Relaxed structures from a DFT study of Nb at the Σ17 (530)[001] symmetric tilt grain boundary in bcc Mo

They can include metastable forms and reference structures, such as a clean host or a free molecule. Learned potentials proposed many of the starting structures, and made any amorphous part.

A periodic cell (143 Mo and 1 Nb atoms), relaxed in r2SCAN with the first 24 atoms held:
144
Lattice="9.4523 0 0 4.7262 9.186 0 0 0 26.3686" pbc="T T T"
Mo 3.284 4.9 0.523
Mo 6.435 4.9 0.523
Mo 9.585 4.9 0.523
Mo 4.811 7.105 0.649
Mo 7.962 7.105 0.649
Mo 11.112 7.105 0.649
Mo 2.116 0.154 1.606
Mo 5.267 0.154 1.606
Mo 8.418 0.154 1.606
Mo 3.649 2.293 1.946
Mo 6.8 2.293 1.946
Mo 9.951 2.293 1.946
Mo 6.012 6.886 24.422
Mo 9.163 6.886 24.422
Mo 12.314 6.886 24.422
Mo 4.479 4.747 24.763
Mo 7.63 4.747 24.763
Mo 10.781 4.747 24.763
Mo 2.448 2.512 25.72
Mo 5.598 2.512 25.72
Mo 8.749 2.512 25.72
Mo 0.921 0.307 25.845
Mo 4.072 0.307 25.845
Mo 7.223 0.307 25.845
Mo 5.046 4.448 2.577
Mo 8.197 4.449 2.579
Mo 11.348 4.449 2.579
Mo 3.479 6.645 3.038
Mo 6.629 6.645 3.039
Mo 9.78 6.645 3.039
Mo 5.145 8.766 3.644
Mo 8.296 8.766 3.644
Mo 11.447 8.765 3.644
Mo 1.992 1.782 4.173
Mo 5.143 1.782 4.173
Mo 8.294 1.782 4.173
Mo 3.54 3.929 4.697
Mo 6.691 3.929 4.698
Mo 9.842 3.928 4.696
Mo 5.114 6.09 5.23
Mo 8.265 6.09 5.231
Mo 11.415 6.09 5.232
Mo 6.698 8.245 5.787
Mo 9.849 8.247 5.787
Mo 13 8.245 5.787
Mo 3.549 1.228 6.312
Mo 6.7 1.228 6.311
Mo 9.851 1.228 6.312
Mo 1.964 3.387 6.864
Mo 5.115 3.389 6.868
Mo 8.266 3.387 6.865
Mo 3.539 5.552 7.393
Mo 6.693 5.551 7.392
Mo 9.843 5.552 7.387
Mo 5.126 7.707 7.944
Mo 8.275 7.711 7.942
Mo 11.427 7.712 7.942
Mo 1.972 0.687 8.478
Mo 5.122 0.691 8.48
Mo 8.275 0.687 8.477
Mo 3.524 2.837 9.008
Mo 6.672 2.835 9.009
Mo 9.825 2.837 9.015
Mo 5.1 5.029 9.542
Mo 8.242 5.03 9.531
Mo 11.406 5.033 9.53
Mo 6.748 7.157 10.125
Mo 9.903 7.17 10.119
Mo 13.056 7.158 10.126
Mo 0.461 0.163 10.599
Mo 3.61 0.175 10.592
Mo 6.765 0.172 10.593
Mo 1.879 2.299 11.239
Mo 5.016 2.31 11.245
Mo 8.157 2.29 11.242
Mo 3.409 4.465 11.592
Mo 6.551 4.462 11.595
Nb 9.707 4.489 11.626
Mo 5.371 6.685 12.486
Mo 8.48 6.743 12.461
Mo 11.679 6.706 12.453
Mo 6.948 8.872 12.659
Mo 10.104 8.887 12.654
Mo 13.253 8.871 12.661
Mo 10.97 4.243 13.748
Mo 4.622 4.267 13.717
Mo 7.754 4.282 13.73
Mo 3.072 2.068 13.846
Mo 6.22 2.08 13.838
Mo 9.366 2.08 13.838
Mo 5.747 9.018 14.792
Mo 8.904 9.009 14.789
Mo 12.049 9.01 14.79
Mo 4.222 6.867 15.124
Mo 7.37 6.873 15.125
Mo 10.518 6.862 15.103
Mo 2.837 4.714 15.794
Mo 5.981 4.72 15.786
Mo 9.135 4.713 15.788
Mo 4.397 2.522 16.235
Mo 7.546 2.523 16.234
Mo 10.695 2.52 16.243
Mo 2.724 0.405 16.833
Mo 5.875 0.402 16.831
Mo 9.024 0.405 16.832
Mo 5.88 7.394 17.36
Mo 9.032 7.391 17.356
Mo 12.181 7.39 17.356
Mo 4.344 5.25 17.895
Mo 7.492 5.249 17.889
Mo 10.641 5.249 17.889
Mo 2.767 3.083 18.431
Mo 5.918 3.083 18.428
Mo 9.067 3.083 18.431
Mo 1.181 0.93 18.979
Mo 4.332 0.93 18.977
Mo 7.482 0.931 18.977
Mo 4.33 7.956 19.501
Mo 7.481 7.955 19.5
Mo 10.631 7.954 19.5
Mo 5.913 5.797 20.058
Mo 9.064 5.798 20.057
Mo 12.215 5.798 20.058
Mo 4.337 3.631 20.585
Mo 7.487 3.631 20.583
Mo 10.638 3.631 20.583
Mo 2.752 1.478 21.137
Mo 5.902 1.478 21.136
Mo 9.053 1.478 21.137
Mo 5.904 8.504 21.672
Mo 9.055 8.504 21.672
Mo 12.206 8.504 21.672
Mo 4.358 6.36 22.194
Mo 7.509 6.36 22.194
Mo 10.66 6.36 22.195
Mo 2.788 4.16 22.726
Mo 5.939 4.16 22.726
Mo 9.089 4.16 22.726
Mo 1.123 2.041 23.332
Mo 4.274 2.041 23.333
Mo 7.425 2.041 23.332
Mo 7.416 9.032 23.788
Mo 10.567 9.032 23.788
Mo 13.718 9.032 23.788

A slab (143 Mo and 1 Nb atoms), relaxed in r2SCAN with the first 24 atoms held:
144
Lattice="9.4523 0 0 4.7262 9.186 0 0 0 38.2" pbc="T T F"
Mo 6.023 6.921 17.161
Mo 9.173 6.921 17.161
Mo 12.324 6.921 17.161
Mo 4.504 4.785 17.497
Mo 7.655 4.785 17.497
Mo 10.805 4.785 17.497
Mo 2.467 2.535 18.453
Mo 5.617 2.535 18.453
Mo 8.768 2.535 18.453
Mo 0.922 0.34 18.576
Mo 4.073 0.34 18.576
Mo 7.224 0.34 18.576
Mo 3.309 4.919 19.626
Mo 6.46 4.919 19.626
Mo 9.611 4.919 19.626
Mo 4.865 7.111 19.786
Mo 8.016 7.111 19.786
Mo 11.166 7.111 19.786
Mo 2.136 0.156 20.697
Mo 5.287 0.156 20.697
Mo 8.438 0.156 20.697
Mo 3.657 2.296 21.05
Mo 6.808 2.296 21.05
Mo 9.958 2.296 21.05
Mo 4.354 4.059 6.492
Mo 7.504 4.059 6.492
Mo 10.655 4.059 6.492
Mo 2.773 2.102 6.912
Mo 5.924 2.102 6.912
Mo 9.075 2.102 6.912
Mo 5.922 9.108 7.471
Mo 9.073 9.108 7.471
Mo 12.224 9.108 7.471
Mo 4.345 6.979 7.934
Mo 7.496 6.979 7.934
Mo 10.647 6.979 7.934
Mo 2.772 4.779 8.415
Mo 5.923 4.779 8.415
Mo 9.074 4.779 8.415
Mo 4.349 2.587 9.036
Mo 7.499 2.587 9.036
Mo 10.65 2.586 9.036
Mo 2.77 0.433 9.54
Mo 5.921 0.433 9.54
Mo 9.071 0.433 9.54
Mo 5.922 7.448 10.055
Mo 9.073 7.448 10.055
Mo 12.224 7.448 10.055
Mo 4.35 5.302 10.603
Mo 7.501 5.302 10.603
Mo 10.652 5.302 10.603
Mo 2.771 3.145 11.171
Mo 5.921 3.145 11.171
Mo 9.072 3.145 11.171
Mo 1.195 0.975 11.714
Mo 4.346 0.975 11.714
Mo 7.497 0.975 11.714
Mo 4.346 8.01 12.229
Mo 7.497 8.01 12.229
Mo 10.648 8.01 12.229
Mo 5.926 5.857 12.776
Mo 9.076 5.857 12.776
Mo 12.227 5.857 12.776
Mo 4.348 3.685 13.319
Mo 7.499 3.685 13.319
Mo 10.65 3.685 13.319
Mo 2.766 1.53 13.872
Mo 5.916 1.529 13.872
Mo 9.067 1.53 13.872
Mo 5.918 8.549 14.402
Mo 9.069 8.549 14.402
Mo 12.22 8.549 14.402
Mo 4.373 6.406 14.928
Mo 7.523 6.406 14.927
Mo 10.674 6.406 14.927
Mo 2.802 4.208 15.452
Mo 5.952 4.208 15.452
Mo 9.103 4.208 15.452
Mo 1.131 2.083 16.062
Mo 4.282 2.083 16.062
Mo 7.432 2.083 16.062
Mo 7.426 9.075 16.515
Mo 10.577 9.075 16.516
Mo 13.727 9.075 16.515
Mo 5.074 4.44 21.68
Mo 8.225 4.44 21.68
Mo 11.376 4.441 21.681
Mo 3.503 6.639 22.148
Mo 6.654 6.639 22.148
Mo 9.805 6.639 22.146
Mo 5.165 8.764 22.744
Mo 8.316 8.764 22.746
Mo 11.467 8.765 22.746
Mo 2.012 1.772 23.277
Mo 5.162 1.773 23.277
Mo 8.313 1.772 23.277
Mo 3.562 3.916 23.799
Mo 6.713 3.916 23.799
Mo 9.863 3.917 23.799
Mo 5.134 6.081 24.329
Mo 8.286 6.081 24.33
Mo 11.436 6.081 24.33
Mo 6.718 8.238 24.887
Mo 9.867 8.237 24.885
Mo 13.017 8.238 24.887
Mo 3.567 1.223 25.426
Mo 6.719 1.223 25.426
Mo 9.869 1.223 25.427
Mo 1.988 3.374 25.975
Mo 5.139 3.376 25.973
Mo 8.289 3.374 25.975
Mo 3.563 5.527 26.489
Mo 6.714 5.526 26.488
Mo 9.865 5.529 26.494
Mo 5.138 7.694 27.031
Mo 8.29 7.693 27.032
Mo 11.439 7.693 27.031
Mo 1.992 0.664 27.603
Mo 5.143 0.667 27.594
Mo 8.293 0.664 27.604
Mo 3.559 2.819 28.145
Mo 6.719 2.82 28.145
Mo 9.866 2.812 28.151
Mo 5.137 4.986 28.664
Mo 8.291 4.983 28.659
Mo 11.437 4.984 28.66
Mo 6.718 7.133 29.167
Mo 13.017 7.134 29.169
Mo 9.869 7.153 29.191
Mo 0.415 0.141 29.787
Mo 3.56 0.146 29.771
Mo 6.721 0.148 29.769
Mo 5.139 2.33 30.259
Mo 8.291 2.35 30.273
Mo 1.984 2.352 30.271
Mo 3.564 4.479 30.732
Mo 6.718 4.479 30.731
Mo 9.867 4.458 30.742
Mo 8.279 6.63 31.282
Mo 11.453 6.632 31.28
Mo 5.14 6.659 31.304
Mo 6.723 8.572 31.726
Mo 13.025 8.582 31.721
Nb 9.871 8.751 31.782

A slab (143 Mo and 1 Nb atoms), relaxed in r2SCAN with the first 24 atoms held:
144
Lattice="9.4523 0 0 4.7262 9.186 0 0 0 38.2" pbc="T T F"
Mo 6.023 6.921 17.161
Mo 9.173 6.921 17.161
Mo 12.324 6.921 17.161
Mo 4.504 4.785 17.497
Mo 7.655 4.785 17.497
Mo 10.805 4.785 17.497
Mo 2.467 2.535 18.453
Mo 5.617 2.535 18.453
Mo 8.768 2.535 18.453
Mo 0.922 0.34 18.576
Mo 4.073 0.34 18.576
Mo 7.224 0.34 18.576
Mo 3.309 4.919 19.626
Mo 6.46 4.919 19.626
Mo 9.611 4.919 19.626
Mo 4.865 7.111 19.786
Mo 8.016 7.111 19.786
Mo 11.166 7.111 19.786
Mo 2.136 0.156 20.697
Mo 5.287 0.156 20.697
Mo 8.438 0.156 20.697
Mo 3.657 2.296 21.05
Mo 6.808 2.296 21.05
Mo 9.958 2.296 21.05
Mo 4.354 4.058 6.492
Mo 7.505 4.058 6.492
Mo 10.656 4.058 6.492
Mo 2.773 2.101 6.912
Mo 5.924 2.101 6.912
Mo 9.075 2.101 6.912
Mo 5.922 9.107 7.471
Mo 9.073 9.107 7.471
Mo 12.224 9.107 7.471
Mo 4.346 6.979 7.934
Mo 7.496 6.979 7.934
Mo 10.647 6.979 7.934
Mo 2.773 4.778 8.415
Mo 5.923 4.778 8.415
Mo 9.074 4.778 8.415
Mo 4.349 2.586 9.036
Mo 7.5 2.586 9.036
Mo 10.65 2.586 9.036
Mo 2.77 0.433 9.54
Mo 5.921 0.433 9.54
Mo 9.072 0.433 9.54
Mo 5.922 7.448 10.055
Mo 9.073 7.448 10.055
Mo 12.224 7.448 10.055
Mo 4.35 5.302 10.603
Mo 7.501 5.302 10.603
Mo 10.652 5.302 10.603
Mo 2.771 3.144 11.171
Mo 5.922 3.144 11.171
Mo 9.072 3.144 11.171
Mo 1.195 0.974 11.714
Mo 4.346 0.974 11.714
Mo 7.497 0.974 11.714
Mo 4.346 8.01 12.229
Mo 7.497 8.01 12.229
Mo 10.648 8.01 12.229
Mo 5.926 5.857 12.776
Mo 9.076 5.857 12.776
Mo 12.227 5.857 12.776
Mo 4.348 3.685 13.319
Mo 7.499 3.685 13.319
Mo 10.65 3.685 13.319
Mo 2.765 1.529 13.871
Mo 5.916 1.529 13.871
Mo 9.067 1.529 13.871
Mo 5.919 8.549 14.402
Mo 9.069 8.549 14.402
Mo 12.22 8.549 14.402
Mo 4.373 6.406 14.927
Mo 7.523 6.406 14.927
Mo 10.674 6.406 14.927
Mo 2.802 4.208 15.452
Mo 5.952 4.208 15.452
Mo 9.103 4.208 15.452
Mo 1.131 2.083 16.062
Mo 4.282 2.083 16.062
Mo 7.432 2.083 16.062
Mo 7.426 9.075 16.515
Mo 10.577 9.074 16.515
Mo 13.727 9.075 16.515
Mo 5.074 4.444 21.681
Mo 8.225 4.444 21.68
Mo 11.376 4.444 21.681
Mo 3.502 6.64 22.144
Mo 6.653 6.641 22.147
Mo 9.804 6.641 22.147
Mo 5.165 8.768 22.748
Mo 8.315 8.768 22.748
Mo 11.467 8.767 22.747
Mo 2.013 1.776 23.275
Mo 5.163 1.776 23.275
Mo 8.314 1.777 23.274
Mo 3.562 3.92 23.8
Mo 6.713 3.919 23.8
Mo 9.863 3.919 23.8
Mo 5.135 6.086 24.334
Mo 8.285 6.086 24.331
Mo 11.436 6.086 24.334
Mo 6.718 8.242 24.886
Mo 9.867 8.242 24.886
Mo 13.018 8.242 24.88
Mo 3.567 1.228 25.426
Mo 6.718 1.225 25.427
Mo 9.868 1.226 25.427
Mo 1.987 3.381 25.973
Mo 5.139 3.381 25.973
Mo 8.289 3.384 25.975
Mo 3.562 5.532 26.488
Mo 6.714 5.531 26.489
Mo 9.863 5.532 26.489
Mo 5.14 7.7 27.037
Mo 8.289 7.701 27.033
Mo 11.438 7.7 27.037
Mo 1.992 0.676 27.596
Mo 5.143 0.676 27.597
Mo 8.293 0.673 27.59
Mo 3.563 2.819 28.149
Mo 6.718 2.821 28.146
Mo 9.861 2.82 28.146
Mo 5.137 4.991 28.664
Mo 8.288 5.004 28.673
Mo 11.44 4.991 28.664
Mo 6.713 7.146 29.167
Mo 9.872 7.148 29.168
Mo 13.019 7.144 29.163
Mo 3.566 0.136 29.786
Mo 0.415 0.151 29.784
Mo 6.716 0.153 29.784
Mo 1.993 2.346 30.266
Mo 5.131 2.347 30.268
Mo 8.289 2.361 30.26
Mo 3.563 4.484 30.736
Mo 6.694 4.469 30.729
Mo 9.886 4.47 30.73
Mo 5.131 6.663 31.292
Mo 11.448 6.665 31.291
Nb 8.289 6.636 31.402
Mo 13.022 8.585 31.729
Mo 6.681 8.697 31.696
Mo 9.912 8.697 31.696

A slab (143 Mo and 1 Nb atoms), relaxed in r2SCAN with the first 24 atoms held:
144
Lattice="9.4523 0 0 4.7262 9.186 0 0 0 38.2" pbc="T T F"
Mo 6.023 6.921 17.161
Mo 9.173 6.921 17.161
Mo 12.324 6.921 17.161
Mo 4.504 4.785 17.497
Mo 7.655 4.785 17.497
Mo 10.805 4.785 17.497
Mo 2.467 2.535 18.453
Mo 5.617 2.535 18.453
Mo 8.768 2.535 18.453
Mo 0.922 0.34 18.576
Mo 4.073 0.34 18.576
Mo 7.224 0.34 18.576
Mo 3.309 4.919 19.626
Mo 6.46 4.919 19.626
Mo 9.611 4.919 19.626
Mo 4.865 7.111 19.786
Mo 8.016 7.111 19.786
Mo 11.166 7.111 19.786
Mo 2.136 0.156 20.697
Mo 5.287 0.156 20.697
Mo 8.438 0.156 20.697
Mo 3.657 2.296 21.05
Mo 6.808 2.296 21.05
Mo 9.958 2.296 21.05
Mo 4.354 4.058 6.492
Mo 7.505 4.058 6.492
Mo 10.656 4.058 6.492
Mo 2.774 2.101 6.912
Mo 5.925 2.101 6.912
Mo 9.075 2.101 6.912
Mo 5.923 9.107 7.471
Mo 9.074 9.107 7.471
Mo 12.224 9.107 7.471
Mo 4.346 6.979 7.934
Mo 7.497 6.979 7.934
Mo 10.647 6.979 7.934
Mo 2.773 4.778 8.416
Mo 5.924 4.778 8.416
Mo 9.074 4.778 8.416
Mo 4.349 2.586 9.036
Mo 7.5 2.586 9.036
Mo 10.651 2.586 9.036
Mo 2.77 0.433 9.54
Mo 5.921 0.433 9.54
Mo 9.072 0.433 9.54
Mo 5.923 7.448 10.055
Mo 9.073 7.448 10.055
Mo 12.224 7.448 10.055
Mo 4.351 5.302 10.603
Mo 7.502 5.302 10.603
Mo 10.652 5.302 10.603
Mo 2.771 3.144 11.171
Mo 5.922 3.144 11.171
Mo 9.073 3.144 11.171
Mo 1.195 0.974 11.714
Mo 4.346 0.974 11.714
Mo 7.497 0.974 11.714
Mo 4.346 8.01 12.229
Mo 7.497 8.01 12.229
Mo 10.648 8.01 12.229
Mo 5.926 5.857 12.777
Mo 9.077 5.857 12.777
Mo 12.228 5.857 12.777
Mo 4.349 3.685 13.319
Mo 7.499 3.685 13.319
Mo 10.65 3.685 13.319
Mo 2.766 1.529 13.872
Mo 5.917 1.529 13.872
Mo 9.067 1.53 13.872
Mo 5.919 8.549 14.402
Mo 9.07 8.548 14.402
Mo 12.22 8.549 14.402
Mo 4.373 6.406 14.927
Mo 7.524 6.406 14.927
Mo 10.674 6.406 14.927
Mo 2.802 4.208 15.453
Mo 5.953 4.208 15.453
Mo 9.103 4.209 15.453
Mo 1.131 2.083 16.062
Mo 4.282 2.083 16.062
Mo 7.433 2.083 16.062
Mo 7.426 9.075 16.515
Mo 10.577 9.075 16.516
Mo 13.728 9.075 16.515
Mo 5.073 4.441 21.677
Mo 8.224 4.442 21.68
Mo 11.375 4.443 21.68
Mo 3.502 6.64 22.147
Mo 6.653 6.64 22.148
Mo 9.804 6.641 22.149
Mo 5.165 8.769 22.745
Mo 8.316 8.767 22.746
Mo 11.466 8.767 22.746
Mo 2.012 1.775 23.276
Mo 5.163 1.776 23.275
Mo 8.313 1.775 23.277
Mo 3.561 3.921 23.802
Mo 6.713 3.921 23.802
Mo 9.863 3.919 23.8
Mo 5.134 6.086 24.325
Mo 8.285 6.085 24.331
Mo 11.434 6.086 24.332
Mo 6.716 8.24 24.885
Mo 9.867 8.242 24.886
Mo 13.017 8.239 24.885
Mo 3.567 1.228 25.424
Mo 6.718 1.228 25.425
Mo 9.868 1.23 25.428
Mo 1.986 3.381 25.972
Mo 5.138 3.382 25.971
Mo 8.29 3.382 25.973
Mo 3.56 5.53 26.495
Mo 6.713 5.53 26.495
Mo 9.863 5.529 26.489
Mo 5.137 7.702 27.029
Mo 8.289 7.703 27.032
Mo 11.439 7.703 27.033
Mo 1.991 0.673 27.591
Mo 5.142 0.673 27.597
Mo 8.292 0.673 27.59
Mo 3.563 2.824 28.143
Mo 6.714 2.823 28.143
Mo 9.865 2.832 28.165
Mo 5.137 4.995 28.659
Mo 8.285 4.992 28.666
Mo 11.442 4.992 28.665
Mo 6.715 7.147 29.165
Mo 9.868 7.126 29.175
Mo 13.02 7.147 29.166
Mo 0.414 0.147 29.777
Mo 3.569 0.155 29.781
Mo 6.71 0.157 29.782
Mo 2.016 2.328 30.256
Mo 8.26 2.326 30.256
Mo 5.137 2.352 30.264
Mo 3.564 4.487 30.741
Mo 6.713 4.487 30.739
Nb 9.865 4.441 30.884
Mo 5.138 6.661 31.29
Mo 8.269 6.678 31.285
Mo 11.458 6.678 31.286
Mo 6.709 8.629 31.709
Mo 9.87 8.647 31.7
Mo 13.031 8.631 31.709

A slab (144 Mo and 1 Nb atoms), relaxed in r2SCAN with the first 24 atoms held:
145
Lattice="9.4523 0 0 4.7262 9.186 0 0 0 38.2" pbc="T T F"
Mo 6.023 6.921 17.161
Mo 9.173 6.921 17.161
Mo 12.324 6.921 17.161
Mo 4.504 4.785 17.497
Mo 7.655 4.785 17.497
Mo 10.805 4.785 17.497
Mo 2.467 2.535 18.453
Mo 5.617 2.535 18.453
Mo 8.768 2.535 18.453
Mo 0.922 0.34 18.576
Mo 4.073 0.34 18.576
Mo 7.224 0.34 18.576
Mo 3.309 4.919 19.626
Mo 6.46 4.919 19.626
Mo 9.611 4.919 19.626
Mo 4.865 7.111 19.786
Mo 8.016 7.111 19.786
Mo 11.166 7.111 19.786
Mo 2.136 0.156 20.697
Mo 5.287 0.156 20.697
Mo 8.438 0.156 20.697
Mo 3.657 2.296 21.05
Mo 6.808 2.296 21.05
Mo 9.958 2.296 21.05
Mo 4.354 4.058 6.492
Mo 7.504 4.057 6.492
Mo 10.655 4.057 6.492
Mo 2.773 2.1 6.912
Mo 5.924 2.1 6.912
Mo 9.075 2.1 6.912
Mo 5.922 9.107 7.471
Mo 9.073 9.107 7.471
Mo 12.224 9.107 7.471
Mo 4.345 6.978 7.934
Mo 7.496 6.978 7.934
Mo 10.647 6.978 7.934
Mo 2.772 4.777 8.415
Mo 5.923 4.778 8.415
Mo 9.074 4.777 8.415
Mo 4.349 2.585 9.036
Mo 7.499 2.585 9.036
Mo 10.65 2.585 9.036
Mo 2.77 0.432 9.54
Mo 5.921 0.432 9.54
Mo 9.071 0.432 9.54
Mo 5.922 7.447 10.055
Mo 9.073 7.447 10.055
Mo 12.224 7.447 10.055
Mo 4.35 5.301 10.603
Mo 7.501 5.301 10.603
Mo 10.652 5.301 10.603
Mo 2.771 3.144 11.171
Mo 5.922 3.144 11.17
Mo 9.072 3.144 11.171
Mo 1.195 0.974 11.714
Mo 4.346 0.974 11.714
Mo 7.497 0.974 11.714
Mo 4.346 8.009 12.229
Mo 7.497 8.009 12.229
Mo 10.648 8.009 12.229
Mo 5.926 5.856 12.776
Mo 9.076 5.856 12.776
Mo 12.227 5.856 12.776
Mo 4.348 3.685 13.319
Mo 7.499 3.685 13.319
Mo 10.65 3.685 13.319
Mo 2.766 1.529 13.871
Mo 5.916 1.529 13.871
Mo 9.067 1.529 13.872
Mo 5.919 8.548 14.402
Mo 9.069 8.548 14.402
Mo 12.22 8.548 14.402
Mo 4.373 6.406 14.927
Mo 7.523 6.406 14.927
Mo 10.674 6.405 14.927
Mo 2.802 4.208 15.452
Mo 5.953 4.208 15.452
Mo 9.103 4.208 15.453
Mo 1.131 2.083 16.061
Mo 4.282 2.083 16.062
Mo 7.433 2.083 16.062
Mo 7.426 9.075 16.515
Mo 10.577 9.074 16.515
Mo 13.728 9.075 16.515
Mo 5.073 4.441 21.68
Mo 8.223 4.442 21.683
Mo 11.376 4.442 21.683
Mo 3.505 6.641 22.145
Mo 6.655 6.64 22.145
Mo 9.806 6.64 22.149
Mo 5.165 8.765 22.748
Mo 8.317 8.764 22.744
Mo 11.467 8.763 22.742
Mo 2.011 1.774 23.277
Mo 5.163 1.777 23.282
Mo 8.315 1.774 23.276
Mo 3.559 3.92 23.8
Mo 6.715 3.92 23.802
Mo 9.863 3.918 23.802
Mo 5.135 6.077 24.332
Mo 8.286 6.083 24.333
Mo 11.435 6.083 24.333
Mo 6.717 8.238 24.883
Mo 9.868 8.236 24.884
Mo 13.017 8.239 24.884
Mo 3.568 1.223 25.423
Mo 6.717 1.221 25.421
Mo 9.869 1.227 25.427
Mo 1.99 3.383 25.971
Mo 5.139 3.381 25.987
Mo 8.288 3.383 25.97
Mo 3.56 5.531 26.499
Mo 6.712 5.533 26.504
Mo 9.863 5.524 26.493
Mo 5.138 7.693 27.024
Mo 8.287 7.695 27.038
Mo 11.439 7.695 27.038
Mo 1.999 0.673 27.584
Mo 5.142 0.66 27.584
Mo 8.283 0.676 27.587
Mo 3.575 2.821 28.143
Mo 6.704 2.817 28.14
Mo 9.864 2.827 28.152
Mo 5.136 5.002 28.686
Mo 8.279 4.981 28.681
Mo 11.446 4.982 28.681
Mo 9.866 7.133 29.166
Mo 6.72 7.156 29.191
Mo 13.011 7.153 29.186
Mo 0.414 0.122 29.724
Mo 3.571 0.145 29.767
Mo 6.71 0.147 29.768
Mo 5.138 2.362 30.228
Mo 1.979 2.293 30.315
Mo 8.292 2.298 30.324
Mo 6.726 4.497 30.749
Mo 3.548 4.499 30.752
Mo 9.867 4.548 30.8
Mo 8.31 6.649 31.303
Mo 11.42 6.643 31.3
Mo 5.143 6.676 31.294
Mo 9.864 8.594 31.73
Mo 6.691 8.756 31.737
Mo 13.049 8.76 31.731
Nb 9.864 1.678 32.284

A slab (143 Mo and 1 Nb atoms), relaxed in r2SCAN with the first 24 atoms held:
144
Lattice="9.4523 0 0 4.7262 9.186 0 0 0 38.2" pbc="T T F"
Mo 6.023 6.921 17.161
Mo 9.173 6.921 17.161
Mo 12.324 6.921 17.161
Mo 4.504 4.785 17.497
Mo 7.655 4.785 17.497
Mo 10.805 4.785 17.497
Mo 2.467 2.535 18.453
Mo 5.617 2.535 18.453
Mo 8.768 2.535 18.453
Mo 0.922 0.34 18.576
Mo 4.073 0.34 18.576
Mo 7.224 0.34 18.576
Mo 3.309 4.919 19.626
Mo 6.46 4.919 19.626
Mo 9.611 4.919 19.626
Mo 4.865 7.111 19.786
Mo 8.016 7.111 19.786
Mo 11.166 7.111 19.786
Mo 2.136 0.156 20.697
Mo 5.287 0.156 20.697
Mo 8.438 0.156 20.697
Mo 3.657 2.296 21.05
Mo 6.808 2.296 21.05
Mo 9.958 2.296 21.05
Mo 4.354 4.061 6.493
Mo 7.505 4.061 6.493
Mo 10.655 4.061 6.493
Mo 2.774 2.103 6.912
Mo 5.924 2.103 6.912
Mo 9.075 2.103 6.912
Mo 5.923 9.11 7.471
Mo 9.073 9.11 7.471
Mo 12.224 9.11 7.471
Mo 4.345 6.981 7.934
Mo 7.496 6.981 7.934
Mo 10.647 6.981 7.934
Mo 2.772 4.78 8.415
Mo 5.923 4.78 8.415
Mo 9.074 4.78 8.415
Mo 4.349 2.588 9.036
Mo 7.5 2.588 9.036
Mo 10.65 2.588 9.036
Mo 2.77 0.435 9.54
Mo 5.921 0.435 9.54
Mo 9.072 0.435 9.54
Mo 5.922 7.449 10.055
Mo 9.073 7.45 10.055
Mo 12.224 7.449 10.055
Mo 4.35 5.304 10.603
Mo 7.501 5.304 10.603
Mo 10.652 5.304 10.603
Mo 2.771 3.146 11.171
Mo 5.922 3.146 11.171
Mo 9.072 3.146 11.171
Mo 1.195 0.976 11.714
Mo 4.346 0.976 11.714
Mo 7.497 0.976 11.714
Mo 4.346 8.011 12.229
Mo 7.497 8.011 12.229
Mo 10.648 8.011 12.229
Mo 5.926 5.858 12.776
Mo 9.076 5.858 12.776
Mo 12.227 5.858 12.776
Mo 4.348 3.686 13.319
Mo 7.499 3.686 13.319
Mo 10.65 3.686 13.319
Mo 2.765 1.53 13.872
Mo 5.916 1.53 13.871
Mo 9.067 1.53 13.872
Mo 5.919 8.549 14.403
Mo 9.069 8.549 14.403
Mo 12.22 8.549 14.403
Mo 4.373 6.407 14.927
Mo 7.523 6.407 14.927
Mo 10.674 6.407 14.928
Mo 2.802 4.209 15.452
Mo 5.952 4.209 15.452
Mo 9.103 4.209 15.452
Mo 1.131 2.084 16.062
Mo 4.282 2.084 16.062
Mo 7.432 2.084 16.062
Mo 7.426 9.075 16.515
Mo 10.577 9.075 16.515
Mo 13.727 9.075 16.515
Mo 5.074 4.442 21.681
Mo 8.225 4.442 21.681
Mo 11.375 4.442 21.681
Mo 3.503 6.64 22.146
Mo 6.654 6.642 22.145
Mo 9.805 6.64 22.146
Mo 5.165 8.766 22.747
Mo 8.316 8.767 22.747
Mo 11.467 8.767 22.746
Mo 2.012 1.775 23.276
Mo 5.162 1.776 23.279
Mo 8.314 1.776 23.28
Mo 3.562 3.919 23.802
Mo 6.714 3.92 23.797
Mo 9.865 3.919 23.802
Mo 5.135 6.083 24.332
Mo 8.287 6.083 24.332
Mo 11.437 6.085 24.331
Mo 6.718 8.244 24.886
Mo 9.869 8.242 24.884
Mo 13.02 8.242 24.884
Mo 3.567 1.226 25.426
Mo 6.719 1.228 25.426
Mo 9.871 1.225 25.425
Mo 1.989 3.38 25.973
Mo 5.138 3.381 25.98
Mo 8.293 3.38 25.98
Mo 3.563 5.535 26.489
Mo 6.714 5.532 26.487
Mo 9.865 5.535 26.49
Mo 5.139 7.701 27.027
Mo 8.29 7.701 27.028
Mo 11.441 7.7 27.033
Mo 1.992 0.685 27.615
Mo 5.146 0.673 27.598
Mo 8.292 0.673 27.598
Mo 3.57 2.824 28.143
Mo 6.716 2.82 28.144
Mo 9.863 2.822 28.143
Mo 5.14 4.997 28.664
Mo 8.29 4.995 28.663
Mo 11.441 4.979 28.672
Mo 6.719 7.144 29.163
Mo 9.871 7.149 29.165
Mo 13.019 7.15 29.165
Mo 0.405 0.136 29.775
Mo 3.577 0.136 29.776
Mo 6.718 0.151 29.785
Mo 5.142 2.358 30.265
Mo 8.286 2.358 30.266
Nb 1.988 2.324 30.405
Mo 3.59 4.508 30.738
Mo 6.717 4.478 30.73
Mo 9.843 4.509 30.739
Mo 5.144 6.66 31.304
Mo 8.291 6.661 31.307
Mo 11.443 6.665 31.292
Mo 6.724 8.563 31.735
Mo 9.872 8.624 31.71
Mo 13.029 8.629 31.706
